Relaxed structures from a DFT study of these cases:
- a 2-atom Ir cluster on bare TiN(100)
- a single Ir adatom on bare TiN(100)
- a 3-atom Ir cluster on bare TiN(100)
- a 4-atom Ir cluster on bare TiN(100)
- a 5-atom Ir cluster on bare TiN(100)
- a 6-atom Ir cluster on bare TiN(100)

They can include metastable forms and reference structures, such as a clean host or a free molecule. Learned potentials proposed many of the starting structures, and made any amorphous part.

A slab (Ir5N52Ti52), relaxed in RPBE with the first 52 atoms held:
109
Lattice="10.77 0 0 0 10.77 0 0 0 24.9" pbc="T T F"
N 0 0 2
Ti 2.071 0.414 2
N 4.142 0.828 2
Ti 6.214 1.243 2
N 8.285 1.657 2
Ti 10.356 2.071 2
N 1.657 2.485 2
Ti 3.728 2.9 2
N 5.799 3.314 2
Ti 7.87 3.728 2
N 9.942 4.142 2
Ti 1.243 4.556 2
N 3.314 4.971 2
Ti 5.385 5.385 2
N 7.456 5.799 2
Ti 9.527 6.214 2
N 0.828 6.628 2
Ti 2.9 7.042 2
N 4.971 7.456 2
Ti 7.042 7.87 2
N 9.113 8.285 2
Ti 0.414 8.699 2
N 2.485 9.113 2
Ti 4.556 9.527 2
N 6.628 9.942 2
Ti 8.699 10.356 2
Ti 0 0 4.112
N 2.071 0.414 4.112
Ti 4.142 0.828 4.112
N 6.214 1.243 4.112
Ti 8.285 1.657 4.112
N 10.356 2.071 4.112
Ti 1.657 2.485 4.112
N 3.728 2.9 4.112
Ti 5.799 3.314 4.112
N 7.87 3.728 4.112
Ti 9.942 4.142 4.112
N 1.243 4.556 4.112
Ti 3.314 4.971 4.112
N 5.385 5.385 4.112
Ti 7.456 5.799 4.112
N 9.527 6.214 4.112
Ti 0.828 6.628 4.112
N 2.9 7.042 4.112
Ti 4.971 7.456 4.112
N 7.042 7.87 4.112
Ti 9.113 8.285 4.112
N 0.414 8.699 4.112
Ti 2.485 9.113 4.112
N 4.556 9.527 4.112
Ti 6.628 9.942 4.112
N 8.699 10.356 4.112
N 0.006 0.002 6.317
Ti 2.074 0.408 6.251
N 4.135 0.833 6.32
Ti 6.215 1.249 6.258
N 8.29 1.664 6.32
Ti 10.349 2.064 6.259
N 1.655 2.485 6.276
Ti 3.736 2.893 6.258
N 5.798 3.32 6.317
Ti 7.864 3.725 6.25
N 9.941 4.145 6.275
Ti 1.243 4.557 6.256
N 3.314 4.968 6.276
Ti 5.391 5.388 6.251
N 7.458 5.794 6.317
Ti 9.52 6.22 6.259
N 0.831 6.628 6.275
Ti 2.906 7.05 6.259
N 4.966 7.449 6.32
Ti 7.04 7.864 6.258
N 9.12 8.28 6.32
Ti 0.411 8.705 6.251
N 2.48 9.111 6.317
Ti 4.55 9.529 6.258
N 6.628 9.942 6.276
Ti 8.706 10.354 6.258
N 6.203 1.294 8.276
Ti 1.643 2.498 8.296
Ti 9.954 4.157 8.296
Ti 3.301 4.957 8.296
Ti 0.843 6.615 8.296
N 7.053 7.818 8.276
N 4.505 9.516 8.276
N 8.751 10.367 8.276
Ti 0.013 0.006 8.412
Ti 5.793 3.327 8.412
Ti 7.462 5.786 8.411
Ti 2.472 9.107 8.412
Ti 6.628 9.942 8.394
N 2.049 0.434 8.464
Ti 4.086 0.869 8.471
Ti 8.325 1.714 8.471
N 10.365 2.101 8.456
N 3.699 2.909 8.456
N 7.89 3.75 8.463
N 1.243 4.557 8.466
N 5.366 5.363 8.464
N 9.557 6.205 8.457
N 2.891 7.013 8.457
Ti 4.931 7.4 8.472
Ti 9.169 8.244 8.472
N 0.436 8.68 8.463
Ir 6.248 1.021 10.248
Ir 7.009 8.095 10.247
Ir 4.779 9.563 10.247
Ir 8.476 10.324 10.248
Ir 6.627 9.943 12.058

A slab (Ir5N52Ti52), relaxed in PBEsol with the first 52 atoms held:
109
Lattice="10.77 0 0 0 10.77 0 0 0 24.9" pbc="T T F"
N 0 0 2
Ti 2.071 0.414 2
N 4.142 0.828 2
Ti 6.214 1.243 2
N 8.285 1.657 2
Ti 10.356 2.071 2
N 1.657 2.485 2
Ti 3.728 2.9 2
N 5.799 3.314 2
Ti 7.87 3.728 2
N 9.942 4.142 2
Ti 1.243 4.556 2
N 3.314 4.971 2
Ti 5.385 5.385 2
N 7.456 5.799 2
Ti 9.527 6.214 2
N 0.828 6.628 2
Ti 2.9 7.042 2
N 4.971 7.456 2
Ti 7.042 7.87 2
N 9.113 8.285 2
Ti 0.414 8.699 2
N 2.485 9.113 2
Ti 4.556 9.527 2
N 6.628 9.942 2
Ti 8.699 10.356 2
Ti 0 0 4.112
N 2.071 0.414 4.112
Ti 4.142 0.828 4.112
N 6.214 1.243 4.112
Ti 8.285 1.657 4.112
N 10.356 2.071 4.112
Ti 1.657 2.485 4.112
N 3.728 2.9 4.112
Ti 5.799 3.314 4.112
N 7.87 3.728 4.112
Ti 9.942 4.142 4.112
N 1.243 4.556 4.112
Ti 3.314 4.971 4.112
N 5.385 5.385 4.112
Ti 7.456 5.799 4.112
N 9.527 6.214 4.112
Ti 0.828 6.628 4.112
N 2.9 7.042 4.112
Ti 4.971 7.456 4.112
N 7.042 7.87 4.112
Ti 9.113 8.285 4.112
N 0.414 8.699 4.112
Ti 2.485 9.113 4.112
N 4.556 9.527 4.112
Ti 6.628 9.942 4.112
N 8.699 10.356 4.112
Ti 2.073 0.408 6.194
Ti 6.215 1.25 6.209
Ti 10.352 2.064 6.198
N 1.656 2.485 6.219
Ti 3.735 2.896 6.198
Ti 7.864 3.727 6.194
N 9.941 4.144 6.219
Ti 1.243 4.557 6.192
N 3.314 4.97 6.219
Ti 5.391 5.387 6.194
Ti 9.52 6.217 6.198
N 0.83 6.628 6.219
Ti 2.903 7.049 6.198
Ti 7.041 7.863 6.209
Ti 0.413 8.705 6.194
Ti 4.549 9.528 6.209
N 6.628 9.941 6.213
Ti 8.707 10.355 6.209
N 0.006 0.001 6.254
N 4.134 0.835 6.255
N 8.291 1.665 6.255
N 5.798 3.32 6.254
N 7.457 5.793 6.254
N 4.964 7.448 6.255
N 9.121 8.278 6.255
N 2.479 9.112 6.254
N 6.202 1.302 8.177
Ti 1.641 2.497 8.197
Ti 9.953 4.158 8.197
Ti 3.303 4.955 8.197
Ti 0.844 6.617 8.197
N 7.053 7.81 8.177
N 4.497 9.516 8.177
N 8.759 10.367 8.177
Ti 0.016 0.007 8.292
Ti 4.078 0.873 8.329
Ti 8.329 1.721 8.33
N 10.365 2.1 8.344
N 3.699 2.909 8.344
Ti 5.793 3.33 8.292
N 1.243 4.557 8.345
Ti 7.463 5.783 8.292
N 9.556 6.205 8.344
N 2.891 7.013 8.344
Ti 4.926 7.392 8.329
Ti 9.177 8.24 8.329
Ti 2.469 9.107 8.292
Ti 6.628 9.941 8.269
N 2.051 0.434 8.351
N 7.89 3.749 8.351
N 5.365 5.365 8.351
N 0.435 8.679 8.351
Ir 6.254 0.986 10.102
Ir 7.003 8.127 10.102
Ir 4.813 9.568 10.102
Ir 8.442 10.316 10.102
Ir 6.627 9.94 11.87

A slab (Ir6N52Ti52, net moment 0.8 μB), relaxed in r2SCAN+rVV10 with the first 52 atoms held:
110
Lattice="10.77 0 0 0 10.77 0 0 0 24.9" pbc="T T F"
N 0 0 2
Ti 2.071 0.414 2
N 4.142 0.828 2
Ti 6.214 1.243 2
N 8.285 1.657 2
Ti 10.356 2.071 2
N 1.657 2.485 2
Ti 3.728 2.9 2
N 5.799 3.314 2
Ti 7.87 3.728 2
N 9.942 4.142 2
Ti 1.243 4.556 2
N 3.314 4.971 2
Ti 5.385 5.385 2
N 7.456 5.799 2
Ti 9.527 6.214 2
N 0.828 6.628 2
Ti 2.9 7.042 2
N 4.971 7.456 2
Ti 7.042 7.87 2
N 9.113 8.285 2
Ti 0.414 8.699 2
N 2.485 9.113 2
Ti 4.556 9.527 2
N 6.628 9.942 2
Ti 8.699 10.356 2
Ti 0 0 4.112
N 2.071 0.414 4.112
Ti 4.142 0.828 4.112
N 6.214 1.243 4.112
Ti 8.285 1.657 4.112
N 10.356 2.071 4.112
Ti 1.657 2.485 4.112
N 3.728 2.9 4.112
Ti 5.799 3.314 4.112
N 7.87 3.728 4.112
Ti 9.942 4.142 4.112
N 1.243 4.556 4.112
Ti 3.314 4.971 4.112
N 5.385 5.385 4.112
Ti 7.456 5.799 4.112
N 9.527 6.214 4.112
Ti 0.828 6.628 4.112
N 2.9 7.042 4.112
Ti 4.971 7.456 4.112
N 7.042 7.87 4.112
Ti 9.113 8.285 4.112
N 0.414 8.699 4.112
Ti 2.485 9.113 4.112
N 4.556 9.527 4.112
Ti 6.628 9.942 4.112
N 8.699 10.356 4.112
N 10.765 0.003 6.247
Ti 2.075 0.414 6.218
Ti 6.212 1.26 6.234
Ti 10.346 2.093 6.235
Ti 3.733 2.898 6.194
N 3.309 4.958 6.226
Ti 5.405 5.372 6.161
Ti 9.514 6.187 6.237
Ti 2.903 7.04 6.247
N 4.983 7.462 6.223
Ti 7.046 7.861 6.186
N 9.12 8.289 6.243
Ti 0.425 8.689 6.211
Ti 8.686 10.37 6.217
N 4.142 0.826 6.259
N 8.28 1.666 6.263
N 1.65 2.487 6.287
N 5.804 3.307 6.268
Ti 7.851 3.74 6.254
N 9.93 4.141 6.284
Ti 1.238 4.568 6.275
N 7.466 5.796 6.27
N 0.818 6.629 6.289
N 2.483 9.121 6.283
Ti 4.559 9.521 6.265
N 6.627 9.946 6.285
N 5.373 5.394 8.089
Ti 10.748 0.007 8.239
N 2.853 7.077 8.219
N 7.101 7.888 8.249
Ti 9.115 8.295 8.231
Ti 4.162 0.855 8.286
Ti 8.266 1.642 8.271
N 3.734 2.847 8.265
Ti 9.916 4.133 8.335
N 1.18 4.553 8.299
N 4.537 9.575 8.294
N 2.051 0.43 8.398
N 6.207 1.259 8.357
N 10.342 2.056 8.371
Ti 1.648 2.449 8.352
Ti 3.399 4.91 8.361
N 9.507 6.236 8.378
Ti 0.786 6.665 8.395
Ti 5.061 7.401 8.356
N 0.395 8.715 8.376
Ti 2.438 9.153 8.374
Ti 6.656 9.937 8.361
N 8.684 10.36 8.399
Ti 5.76 3.365 8.509
N 7.894 3.701 8.459
Ti 7.403 5.833 8.516
Ir 3.189 6.86 10.11
Ir 1.803 4.585 10.173
Ir 4.797 8.996 10.178
Ir 6.901 4.379 10.41
Ir 4.328 4.597 10.747
Ir 5.725 6.668 10.738

A slab (Ir6N52Ti52), relaxed in r2SCAN+rVV10 with the first 52 atoms held:
110
Lattice="10.77 0 0 0 10.77 0 0 0 24.9" pbc="T T F"
N 0 0 2
Ti 2.071 0.414 2
N 4.142 0.828 2
Ti 6.214 1.243 2
N 8.285 1.657 2
Ti 10.356 2.071 2
N 1.657 2.485 2
Ti 3.728 2.9 2
N 5.799 3.314 2
Ti 7.87 3.728 2
N 9.942 4.142 2
Ti 1.243 4.556 2
N 3.314 4.971 2
Ti 5.385 5.385 2
N 7.456 5.799 2
Ti 9.527 6.214 2
N 0.828 6.628 2
Ti 2.9 7.042 2
N 4.971 7.456 2
Ti 7.042 7.87 2
N 9.113 8.285 2
Ti 0.414 8.699 2
N 2.485 9.113 2
Ti 4.556 9.527 2
N 6.628 9.942 2
Ti 8.699 10.356 2
Ti 0 0 4.112
N 2.071 0.414 4.112
Ti 4.142 0.828 4.112
N 6.214 1.243 4.112
Ti 8.285 1.657 4.112
N 10.356 2.071 4.112
Ti 1.657 2.485 4.112
N 3.728 2.9 4.112
Ti 5.799 3.314 4.112
N 7.87 3.728 4.112
Ti 9.942 4.142 4.112
N 1.243 4.556 4.112
Ti 3.314 4.971 4.112
N 5.385 5.385 4.112
Ti 7.456 5.799 4.112
N 9.527 6.214 4.112
Ti 0.828 6.628 4.112
N 2.9 7.042 4.112
Ti 4.971 7.456 4.112
N 7.042 7.87 4.112
Ti 9.113 8.285 4.112
N 0.414 8.699 4.112
Ti 2.485 9.113 4.112
N 4.556 9.527 4.112
Ti 6.628 9.942 4.112
N 8.699 10.356 4.112
N 10.765 0.009 6.24
Ti 6.218 1.254 6.21
Ti 3.709 2.901 6.236
Ti 7.889 3.727 6.236
Ti 5.38 5.374 6.21
N 0.833 6.619 6.24
Ti 2.895 7.032 6.184
N 4.981 7.455 6.232
Ti 7.066 7.865 6.197
N 9.1 8.283 6.242
Ti 0.414 8.699 6.16
N 2.499 9.115 6.242
Ti 4.533 9.533 6.197
N 6.617 9.943 6.232
Ti 8.704 10.366 6.185
Ti 2.06 0.406 6.276
N 4.144 0.832 6.272
N 8.286 1.663 6.294
Ti 10.364 2.071 6.313
N 1.658 2.484 6.316
N 5.799 3.314 6.254
N 9.941 4.143 6.316
Ti 1.234 4.556 6.313
N 3.313 4.965 6.294
N 7.455 5.796 6.272
Ti 9.539 6.221 6.276
N 0.414 8.699 8.068
N 2.98 7.063 8.222
Ti 4.99 7.466 8.213
Ti 6.608 9.931 8.213
N 8.618 10.335 8.222
N 2.123 0.433 8.343
Ti 4.19 0.813 8.291
Ti 5.799 3.314 8.254
Ti 7.409 5.814 8.291
N 9.476 6.195 8.343
N 7.026 7.892 8.334
N 4.573 9.506 8.334
N 6.221 1.238 8.399
Ti 8.246 1.631 8.404
N 10.36 2.109 8.374
Ti 1.721 2.498 8.407
N 3.749 2.897 8.388
N 7.849 3.731 8.388
Ti 9.878 4.13 8.407
N 1.238 4.519 8.374
Ti 3.353 4.997 8.404
N 5.378 5.39 8.399
Ti 0.873 6.745 8.384
Ti 9.078 8.347 8.441
Ti 2.52 9.051 8.441
Ti 10.726 10.652 8.384
Ir 10.166 1.312 10.227
Ir 1.432 5.315 10.227
Ir 9.874 6.901 10.193
Ir 1.724 10.497 10.193
Ir 1.368 7.849 10.713
Ir 10.23 9.549 10.713

A slab (Ir6N52Ti52, net moment 1.3 μB), relaxed in r2SCAN+rVV10 with the first 52 atoms held:
110
Lattice="10.77 0 0 0 10.77 0 0 0 24.9" pbc="T T F"
N 0 0 2
Ti 2.071 0.414 2
N 4.142 0.828 2
Ti 6.214 1.243 2
N 8.285 1.657 2
Ti 10.356 2.071 2
N 1.657 2.485 2
Ti 3.728 2.9 2
N 5.799 3.314 2
Ti 7.87 3.728 2
N 9.942 4.142 2
Ti 1.243 4.556 2
N 3.314 4.971 2
Ti 5.385 5.385 2
N 7.456 5.799 2
Ti 9.527 6.214 2
N 0.828 6.628 2
Ti 2.9 7.042 2
N 4.971 7.456 2
Ti 7.042 7.87 2
N 9.113 8.285 2
Ti 0.414 8.699 2
N 2.485 9.113 2
Ti 4.556 9.527 2
N 6.628 9.942 2
Ti 8.699 10.356 2
Ti 0 0 4.112
N 2.071 0.414 4.112
Ti 4.142 0.828 4.112
N 6.214 1.243 4.112
Ti 8.285 1.657 4.112
N 10.356 2.071 4.112
Ti 1.657 2.485 4.112
N 3.728 2.9 4.112
Ti 5.799 3.314 4.112
N 7.87 3.728 4.112
Ti 9.942 4.142 4.112
N 1.243 4.556 4.112
Ti 3.314 4.971 4.112
N 5.385 5.385 4.112
Ti 7.456 5.799 4.112
N 9.527 6.214 4.112
Ti 0.828 6.628 4.112
N 2.9 7.042 4.112
Ti 4.971 7.456 4.112
N 7.042 7.87 4.112
Ti 9.113 8.285 4.112
N 0.414 8.699 4.112
Ti 2.485 9.113 4.112
N 4.556 9.527 4.112
Ti 6.628 9.942 4.112
N 8.699 10.356 4.112
Ti 2.064 0.42 6.219
N 4.147 0.83 6.242
Ti 6.223 1.254 6.217
Ti 10.357 2.064 6.213
Ti 3.728 2.907 6.216
Ti 7.864 3.731 6.212
N 9.942 4.142 6.236
Ti 1.25 4.554 6.212
Ti 5.385 5.378 6.217
Ti 9.526 6.221 6.213
Ti 2.89 7.03 6.217
N 4.966 7.455 6.243
Ti 7.05 7.864 6.218
Ti 0.404 8.697 6.215
N 2.483 9.113 6.243
Ti 4.557 9.527 6.218
N 6.63 9.941 6.243
Ti 8.709 10.358 6.215
N 8.282 1.649 6.284
N 1.669 2.478 6.27
N 5.795 3.315 6.28
N 3.318 4.97 6.28
N 7.444 5.806 6.27
N 0.832 6.636 6.284
N 9.109 8.29 6.281
N 0.004 10.764 6.281
Ti 4.161 0.818 8.233
N 10.396 2.052 8.18
N 7.841 3.756 8.178
N 1.272 4.529 8.178
N 9.487 6.232 8.18
Ti 4.952 7.466 8.233
Ti 2.493 9.123 8.233
Ti 6.62 9.932 8.233
Ti 9.942 4.142 8.338
Ti 0.009 0 8.363
N 2.108 0.401 8.363
N 6.217 1.222 8.366
Ti 8.259 1.618 8.415
Ti 1.706 2.45 8.416
N 3.763 2.879 8.373
Ti 5.801 3.323 8.364
Ti 3.312 4.962 8.364
N 5.35 5.406 8.373
Ti 7.407 5.835 8.416
Ti 0.854 6.666 8.415
N 2.896 7.063 8.366
N 7.005 7.883 8.363
Ti 9.104 8.285 8.363
N 0.428 8.716 8.377
N 4.556 9.527 8.38
N 8.685 10.338 8.377
Ir 10.299 2.221 10.149
Ir 8.04 3.721 10.148
Ir 1.074 4.564 10.148
Ir 9.585 6.063 10.149
Ir 9.28 3.141 12.166
Ir 10.602 5.142 12.166

A slab (Ir6N52Ti52), relaxed in RPBE with the first 52 atoms held:
110
Lattice="10.77 0 0 0 10.77 0 0 0 24.9" pbc="T T F"
N 0 0 2
Ti 2.071 0.414 2
N 4.142 0.828 2
Ti 6.214 1.243 2
N 8.285 1.657 2
Ti 10.356 2.071 2
N 1.657 2.485 2
Ti 3.728 2.9 2
N 5.799 3.314 2
Ti 7.87 3.728 2
N 9.942 4.142 2
Ti 1.243 4.556 2
N 3.314 4.971 2
Ti 5.385 5.385 2
N 7.456 5.799 2
Ti 9.527 6.214 2
N 0.828 6.628 2
Ti 2.9 7.042 2
N 4.971 7.456 2
Ti 7.042 7.87 2
N 9.113 8.285 2
Ti 0.414 8.699 2
N 2.485 9.113 2
Ti 4.556 9.527 2
N 6.628 9.942 2
Ti 8.699 10.356 2
Ti 0 0 4.112
N 2.071 0.414 4.112
Ti 4.142 0.828 4.112
N 6.214 1.243 4.112
Ti 8.285 1.657 4.112
N 10.356 2.071 4.112
Ti 1.657 2.485 4.112
N 3.728 2.9 4.112
Ti 5.799 3.314 4.112
N 7.87 3.728 4.112
Ti 9.942 4.142 4.112
N 1.243 4.556 4.112
Ti 3.314 4.971 4.112
N 5.385 5.385 4.112
Ti 7.456 5.799 4.112
N 9.527 6.214 4.112
Ti 0.828 6.628 4.112
N 2.9 7.042 4.112
Ti 4.971 7.456 4.112
N 7.042 7.87 4.112
Ti 9.113 8.285 4.112
N 0.414 8.699 4.112
Ti 2.485 9.113 4.112
N 4.556 9.527 4.112
Ti 6.628 9.942 4.112
N 8.699 10.356 4.112
Ti 2.895 7.034 6.222
Ti 7.064 7.865 6.236
Ti 0.414 8.699 6.201
Ti 4.534 9.533 6.236
Ti 8.704 10.364 6.222
N 10.767 0.01 6.287
Ti 2.061 0.406 6.321
N 4.142 0.831 6.307
Ti 6.218 1.254 6.252
N 8.287 1.662 6.334
Ti 3.712 2.901 6.282
N 5.799 3.314 6.288
Ti 7.887 3.727 6.282
N 3.311 4.965 6.334
Ti 5.38 5.374 6.252
N 7.456 5.797 6.308
Ti 9.537 6.222 6.321
N 0.832 6.618 6.287
N 4.979 7.454 6.266
N 9.102 8.282 6.284
N 2.496 9.116 6.284
N 6.619 9.943 6.266
Ti 10.363 2.071 6.363
N 1.657 2.484 6.359
N 9.941 4.144 6.359
Ti 1.236 4.557 6.363
N 0.414 8.699 8.146
Ti 5.799 3.314 8.319
N 2.973 7.061 8.296
Ti 4.989 7.466 8.272
Ti 6.609 9.932 8.272
N 8.625 10.337 8.296
N 2.123 0.43 8.44
Ti 4.194 0.815 8.351
Ti 7.405 5.813 8.351
N 9.476 6.198 8.439
N 7.026 7.892 8.417
N 4.573 9.506 8.417
N 6.22 1.237 8.489
Ti 8.245 1.632 8.468
N 10.359 2.105 8.471
Ti 1.723 2.498 8.473
N 3.752 2.896 8.476
N 7.847 3.732 8.476
Ti 9.876 4.13 8.473
N 1.24 4.523 8.471
Ti 3.354 4.995 8.468
N 5.378 5.391 8.489
Ti 0.872 6.739 8.475
Ti 9.08 8.345 8.522
Ti 2.518 9.052 8.522
Ti 10.727 10.659 8.475
Ir 9.865 6.894 10.326
Ir 1.733 10.503 10.326
Ir 10.151 1.325 10.367
Ir 1.447 5.303 10.367
Ir 1.383 7.845 10.864
Ir 10.216 9.552 10.864

A slab (Ir6N52Ti52), relaxed in PBEsol with the first 52 atoms held:
110
Lattice="10.77 0 0 0 10.77 0 0 0 24.9" pbc="T T F"
N 0 0 2
Ti 2.071 0.414 2
N 4.142 0.828 2
Ti 6.214 1.243 2
N 8.285 1.657 2
Ti 10.356 2.071 2
N 1.657 2.485 2
Ti 3.728 2.9 2
N 5.799 3.314 2
Ti 7.87 3.728 2
N 9.942 4.142 2
Ti 1.243 4.556 2
N 3.314 4.971 2
Ti 5.385 5.385 2
N 7.456 5.799 2
Ti 9.527 6.214 2
N 0.828 6.628 2
Ti 2.9 7.042 2
N 4.971 7.456 2
Ti 7.042 7.87 2
N 9.113 8.285 2
Ti 0.414 8.699 2
N 2.485 9.113 2
Ti 4.556 9.527 2
N 6.628 9.942 2
Ti 8.699 10.356 2
Ti 0 0 4.112
N 2.071 0.414 4.112
Ti 4.142 0.828 4.112
N 6.214 1.243 4.112
Ti 8.285 1.657 4.112
N 10.356 2.071 4.112
Ti 1.657 2.485 4.112
N 3.728 2.9 4.112
Ti 5.799 3.314 4.112
N 7.87 3.728 4.112
Ti 9.942 4.142 4.112
N 1.243 4.556 4.112
Ti 3.314 4.971 4.112
N 5.385 5.385 4.112
Ti 7.456 5.799 4.112
N 9.527 6.214 4.112
Ti 0.828 6.628 4.112
N 2.9 7.042 4.112
Ti 4.971 7.456 4.112
N 7.042 7.87 4.112
Ti 9.113 8.285 4.112
N 0.414 8.699 4.112
Ti 2.485 9.113 4.112
N 4.556 9.527 4.112
Ti 6.628 9.942 4.112
N 8.699 10.356 4.112
Ti 0.414 8.699 6.133
N 10.765 0.009 6.219
N 4.144 0.831 6.246
Ti 6.217 1.253 6.188
Ti 3.711 2.901 6.216
N 5.799 3.314 6.23
Ti 7.887 3.727 6.216
Ti 5.381 5.375 6.188
N 7.454 5.797 6.246
N 0.833 6.619 6.219
Ti 2.899 7.032 6.166
N 4.98 7.454 6.211
Ti 7.061 7.865 6.178
N 9.098 8.283 6.227
N 2.5 9.115 6.227
Ti 4.537 9.533 6.178
N 6.619 9.943 6.211
Ti 8.699 10.366 6.166
Ti 2.063 0.408 6.258
N 8.286 1.662 6.269
Ti 10.364 2.072 6.295
N 1.659 2.485 6.292
N 9.94 4.143 6.292
Ti 1.235 4.555 6.295
N 3.313 4.966 6.269
Ti 9.535 6.219 6.258
N 0.414 8.699 8.046
Ti 4.194 0.818 8.242
Ti 5.799 3.314 8.213
Ti 7.404 5.809 8.242
N 2.983 7.062 8.21
Ti 4.99 7.466 8.179
Ti 6.609 9.931 8.179
N 8.616 10.336 8.21
N 2.13 0.433 8.327
Ti 8.243 1.631 8.332
Ti 1.724 2.499 8.349
Ti 9.874 4.128 8.349
Ti 3.356 4.996 8.331
N 9.469 6.195 8.327
Ti 0.871 6.749 8.317
N 7.022 7.89 8.307
N 4.576 9.508 8.307
Ti 10.727 10.648 8.317
N 6.219 1.239 8.361
N 10.356 2.106 8.362
N 3.753 2.896 8.36
N 7.846 3.732 8.36
N 1.242 4.522 8.362
N 5.379 5.389 8.361
Ti 9.071 8.349 8.368
Ti 2.527 9.049 8.368
Ir 9.884 6.904 10.146
Ir 1.714 10.494 10.146
Ir 10.191 1.292 10.189
Ir 1.408 5.336 10.189
Ir 1.369 7.864 10.638
Ir 10.23 9.533 10.639

A slab (Ir6N52Ti52), relaxed in RPBE with the first 52 atoms held:
110
Lattice="10.77 0 0 0 10.77 0 0 0 24.9" pbc="T T F"
N 0 0 2
Ti 2.071 0.414 2
N 4.142 0.828 2
Ti 6.214 1.243 2
N 8.285 1.657 2
Ti 10.356 2.071 2
N 1.657 2.485 2
Ti 3.728 2.9 2
N 5.799 3.314 2
Ti 7.87 3.728 2
N 9.942 4.142 2
Ti 1.243 4.556 2
N 3.314 4.971 2
Ti 5.385 5.385 2
N 7.456 5.799 2
Ti 9.527 6.214 2
N 0.828 6.628 2
Ti 2.9 7.042 2
N 4.971 7.456 2
Ti 7.042 7.87 2
N 9.113 8.285 2
Ti 0.414 8.699 2
N 2.485 9.113 2
Ti 4.556 9.527 2
N 6.628 9.942 2
Ti 8.699 10.356 2
Ti 0 0 4.112
N 2.071 0.414 4.112
Ti 4.142 0.828 4.112
N 6.214 1.243 4.112
Ti 8.285 1.657 4.112
N 10.356 2.071 4.112
Ti 1.657 2.485 4.112
N 3.728 2.9 4.112
Ti 5.799 3.314 4.112
N 7.87 3.728 4.112
Ti 9.942 4.142 4.112
N 1.243 4.556 4.112
Ti 3.314 4.971 4.112
N 5.385 5.385 4.112
Ti 7.456 5.799 4.112
N 9.527 6.214 4.112
Ti 0.828 6.628 4.112
N 2.9 7.042 4.112
Ti 4.971 7.456 4.112
N 7.042 7.87 4.112
Ti 9.113 8.285 4.112
N 0.414 8.699 4.112
Ti 2.485 9.113 4.112
N 4.556 9.527 4.112
Ti 6.628 9.942 4.112
N 8.699 10.356 4.112
Ti 2.067 0.419 6.261
N 4.146 0.829 6.277
Ti 6.22 1.251 6.259
N 8.282 1.649 6.324
Ti 10.358 2.063 6.255
N 1.667 2.479 6.31
Ti 3.729 2.905 6.255
N 5.796 3.314 6.319
Ti 7.863 3.73 6.255
N 9.942 4.142 6.282
Ti 1.25 4.554 6.255
N 3.317 4.97 6.319
Ti 5.384 5.38 6.255
N 7.446 5.805 6.31
Ti 9.526 6.221 6.255
N 0.831 6.635 6.324
Ti 2.893 7.034 6.259
N 4.967 7.455 6.277
Ti 7.046 7.866 6.261
N 9.11 8.289 6.32
Ti 0.406 8.698 6.253
N 2.484 9.114 6.277
Ti 4.557 9.527 6.261
N 6.63 9.941 6.277
Ti 8.707 10.356 6.253
N 0.003 10.765 6.321
Ti 4.16 0.817 8.297
N 10.395 2.053 8.266
N 7.842 3.754 8.265
N 1.271 4.53 8.264
N 9.489 6.232 8.266
Ti 4.953 7.468 8.297
Ti 2.495 9.123 8.297
Ti 6.618 9.932 8.297
Ti 5.795 3.319 8.426
Ti 9.941 4.142 8.417
Ti 3.318 4.966 8.426
Ti 9.101 8.292 8.426
Ti 0.012 10.763 8.426
N 2.107 0.4 8.453
N 6.215 1.222 8.456
Ti 8.254 1.611 8.47
Ti 1.712 2.446 8.472
N 3.761 2.879 8.461
N 5.352 5.405 8.462
Ti 7.402 5.838 8.472
Ti 0.859 6.674 8.47
N 2.898 7.062 8.455
N 7.006 7.884 8.453
N 0.428 8.715 8.465
N 4.556 9.527 8.469
N 8.685 10.339 8.465
Ir 10.297 2.22 10.273
Ir 8.039 3.717 10.271
Ir 1.075 4.567 10.271
Ir 9.586 6.066 10.272
Ir 9.266 3.119 12.316
Ir 10.615 5.162 12.315
